Tetragonal Cu2Ag4ZnO8 from first principles

This crystal was derived from Cu6ZnO8 (Fm-3m; itself a constructed crystal) by replacing 66.7% of the Cu by Ag in an ordered pattern.

How was it computed?
We optimised the atoms and lattice with plane-wave r2SCAN in VASP, keeping the symmetry. For comparison we relaxed it with PBEsol (VASP) and the machine-learned potential MACE-MPA-0.

Computing times, on virtual CPUs of a shared AMD EPYC server
Method | k-points | One run
r2SCAN (VASP) | 6×6×6 | not given
r2SCAN (GPAW) | 6×6×6 | 9 min on 8 CPUs
PBEsol (VASP) | 6×6×6 | not given
SCAN (VASP) | 6×6×6 | not given
MACE-MPA-0 | n/a | under 1 s on 1 CPU
PBEsol+DMFT (w2dynamics) | 6×6×6 | not given
One run is the wall time to compute the 15-atom cell from scratch, at fixed geometry with those k-points, plus any analysis of its bands, orbitals and charges, which differs between methods. DMFT's k-points and times are for primitive cells, which can have fewer atoms, and one run covers its bands and all the iterations of its loop.

The density of states is a broadened average over interpolated bands, and can be 20% or more from the value at the Fermi level itself.

What does the calculation predict?
Property | Method and value
Formation energy (eV/atom) | r2SCAN gives −0.480, PBEsol gives −0.431, MACE-MPA-0 gives −0.501
Volume per atom (Å³) | r2SCAN gives 14.32, PBEsol gives 14.15, MACE-MPA-0 gives 14.90
Bulk modulus (GPa) | MACE-MPA-0 gives 98
Density of states within 0.4 eV of E_F (states/eV per atom) | r2SCAN gives 0.45, PBEsol gives 0.46

It has no band gap in r2SCAN, and the states at the Fermi level are mainly O p, Ag d and Cu d. GAM in the program VASP disagrees on the formation energy, giving −0.146 eV/atom. Dynamical mean-field theory (PBEsol+DMFT in w2dynamics; U = 9.4 eV and J = 0.98 eV on Cu d; a static U of 8 eV on O p) describes the paramagnet at 600 K. Such results depend on U and J, and a gap is typically 0.6 eV off. The paramagnet is an insulator, whose states are 17% Cu d just below the gap and 1% just above. It has a gap of about 0.5 eV and no large unscreened d moment.

What is known of its stability?
At 0 K, MACE-MPA-0 finds no imaginary vibration at the zone centre.

Where are the atoms?
The crystal is tetragonal (I4/mmm). Its primitive cell in fractional coordinates:
a, b, c = 6.593, 6.794, 6.794 Å; α, β, γ = 58.06°, 60.97°, 60.97°
O 0.162 0.1267 0.1267
O 0.838 0.8733 0.8733
O 0.4153 0.8733 0.8733
O 0.5847 0.1267 0.1267
O 0.1267 0.162 0.5847
O 0.8733 0.838 0.4153
O 0.8733 0.4153 0.838
O 0.1267 0.5847 0.162
Cu 0.5 0 0
Cu 0 0.5 0.5
Ag 0.5 0 0.5
Ag 0 0.5 0
Ag 0.5 0.5 0
Ag 0 0 0.5
Zn 0 0 0